Relaxed structures: P63/mmc Nb4AlC3(0001) on R-3m Bi2Se3(0001)

7 cells of Nb4AlC3(0001) on 4 of Bi2Se3(0001), with [1-540] along [1-210]; the film is strained by +0.0% and +0.0% in the plane and +0.1% along its normal. The learned potential PET-MAD placed the film on the substrate, for up to three pairs of terminations. DFT then relaxed up to 6 Å on each side of the interface, with the rest of the substrate held and the rest of the film rigid, and the same atoms of each slab alone.

The interface (7 Al, 24 Bi, 21 C, 28 Nb and 36 Se atoms), relaxed in r2SCAN+rVV10:
116
Lattice="8.2951 0 0 -4.1476 7.1838 0 0 0 53.76" pbc="T T F"
Se 0.008 0.007 7.247
Se 4.156 0.007 7.247
Se -2.066 3.599 7.247
Se 2.082 3.599 7.247
Bi 2.08 1.204 8.786
Bi 6.228 1.204 8.786
Bi 0.006 4.795 8.786
Bi 4.154 4.795 8.786
Se 0.005 2.398 10.722
Se 4.153 2.398 10.722
Se -2.069 5.99 10.722
Se 2.079 5.99 10.722
Bi 0 0 12.641
Bi 4.148 0 12.641
Bi -2.074 3.592 12.641
Bi 2.074 3.592 12.641
Se 2.074 1.197 14.2
Se 6.221 1.197 14.2
Se 0 4.789 14.2
Se 4.148 4.789 14.2
Se 0 2.395 16.947
Se 4.148 2.395 16.947
Se -2.074 5.986 16.947
Se 2.074 5.986 16.947
Bi 0 0 18.505
Bi 4.148 0 18.505
Bi -2.074 3.592 18.505
Bi 2.074 3.592 18.505
Se 2.074 1.197 20.441
Se 6.221 1.197 20.441
Se 0 4.789 20.441
Se 4.148 4.789 20.441
Bi 0 2.395 22.376
Bi 4.148 2.395 22.376
Bi -2.074 5.986 22.376
Bi 2.074 5.986 22.376
Se 0 0 23.935
Se 4.148 0 23.935
Se -2.074 3.592 23.935
Se 2.074 3.592 23.935
Se 2.074 1.197 26.682
Se 6.221 1.197 26.682
Se 0 4.789 26.682
Se 4.148 4.789 26.682
Bi 0 2.395 28.24
Bi 4.148 2.395 28.24
Bi -2.074 5.986 28.24
Bi 2.074 5.986 28.24
Se 2.068 3.605 29.987
Se 4.113 7.131 30.213
Se -0.01 7.156 30.158
Se -1.962 3.552 30.285
Bi 5.404 1.499 31.954
Bi -2.996 5.55 32.054
Bi 3.074 3.478 32.472
Bi 0.997 5.77 34.252
Se 3.003 0.641 34.681
Se 0.46 2.789 34.688
Se 5.319 3.396 34.744
Se 4.043 6.715 34.706
Nb 1.131 0.972 36.586
Nb 4.1 1.977 36.64
Nb -1.224 3.056 36.669
Nb 1.626 4.05 36.702
Nb 4.671 5.083 36.667
Nb -0.63 6.184 36.722
Nb 2.366 7.064 36.693
C 4.694 0.305 37.846
C -0.667 1.331 37.825
C 2.353 2.357 37.809
C 2.914 5.415 37.844
C -2.431 6.431 37.827
C 5.276 3.368 37.902
C -0.067 4.402 37.855
Nb 2.9 0.651 39.125
Nb 5.858 1.647 39.12
Nb 0.542 2.682 39.127
Nb 3.481 3.739 39.114
Nb -1.804 4.746 39.13
Nb 1.136 5.767 39.135
Nb 4.109 6.796 39.126
C 1.127 0.98 40.473
C 4.093 2.006 40.474
C -1.235 3.035 40.474
C 1.716 4.054 40.483
C 4.683 5.087 40.473
C -0.648 6.123 40.49
C 2.322 7.137 40.481
Nb 4.688 0.299 41.802
Nb -0.644 1.325 41.802
Nb 2.318 2.352 41.802
Nb 5.281 3.378 41.802
Nb -0.052 4.404 41.802
Nb 2.911 5.43 41.802
Nb -2.422 6.457 41.802
C 2.911 0.641 43.102
C 5.873 1.667 43.102
C 0.541 2.693 43.102
C 3.503 3.72 43.102
C -1.829 4.746 43.102
C 1.133 5.772 43.102
C 4.096 6.798 43.102
Nb 1.133 0.984 44.277
Nb 4.096 2.01 44.277
Nb -1.237 3.036 44.277
Nb 1.726 4.062 44.277
Nb 4.688 5.089 44.277
Nb -0.644 6.115 44.277
Nb 2.318 7.141 44.277
Al 4.699 0.298 46.484
Al -0.633 1.324 46.484
Al 2.329 2.35 46.484
Al 5.292 3.376 46.484
Al -0.041 4.403 46.484
Al 2.922 5.429 46.484
Al -2.411 6.455 46.484

The strained slab of P63/mmc Nb4AlC3(0001) alone (7 Al, 21 C and 28 Nb atoms), relaxed in r2SCAN+rVV10:
56
Lattice="8.2951 0 0 -4.1476 7.1838 0 0 0 23.04" pbc="T T F"
Nb 1.175 0.937 6.628
Nb 4.138 1.963 6.628
Nb -1.195 2.989 6.628
Nb 1.768 4.016 6.628
Nb 4.73 5.042 6.628
Nb -0.602 6.068 6.628
Nb 2.36 7.094 6.628
C 4.735 0.249 7.756
C -0.597 1.275 7.756
C 2.365 2.301 7.756
C 5.328 3.328 7.756
C -0.005 4.354 7.756
C 2.958 5.38 7.756
C -2.375 6.406 7.756
Nb 2.962 0.592 9.08
Nb 5.924 1.618 9.08
Nb 0.592 2.644 9.08
Nb 3.554 3.671 9.08
Nb -1.778 4.697 9.08
Nb 1.184 5.723 9.08
Nb 4.147 6.749 9.08
C 1.18 0.933 10.422
C 4.142 1.959 10.422
C -1.19 2.985 10.422
C 1.772 4.011 10.422
C 4.735 5.038 10.422
C -0.598 6.064 10.422
C 2.365 7.09 10.422
Nb 4.74 0.248 11.743
Nb -0.593 1.275 11.743
Nb 2.37 2.301 11.743
Nb 5.333 3.327 11.743
Nb 0 4.353 11.743
Nb 2.962 5.38 11.743
Nb -2.37 6.406 11.743
C 2.962 0.59 13.044
C 5.925 1.616 13.044
C 0.593 2.642 13.044
C 3.555 3.669 13.044
C -1.778 4.695 13.044
C 1.185 5.721 13.044
C 4.148 6.747 13.044
Nb 1.185 0.933 14.218
Nb 4.148 1.959 14.218
Nb -1.185 2.985 14.218
Nb 1.777 4.012 14.218
Nb 4.74 5.038 14.218
Nb -0.593 6.064 14.218
Nb 2.37 7.09 14.218
Al 4.751 0.247 16.426
Al -0.581 1.273 16.426
Al 2.381 2.3 16.426
Al 5.344 3.326 16.426
Al 0.011 4.352 16.426
Al 2.974 5.378 16.426
Al -2.359 6.404 16.426
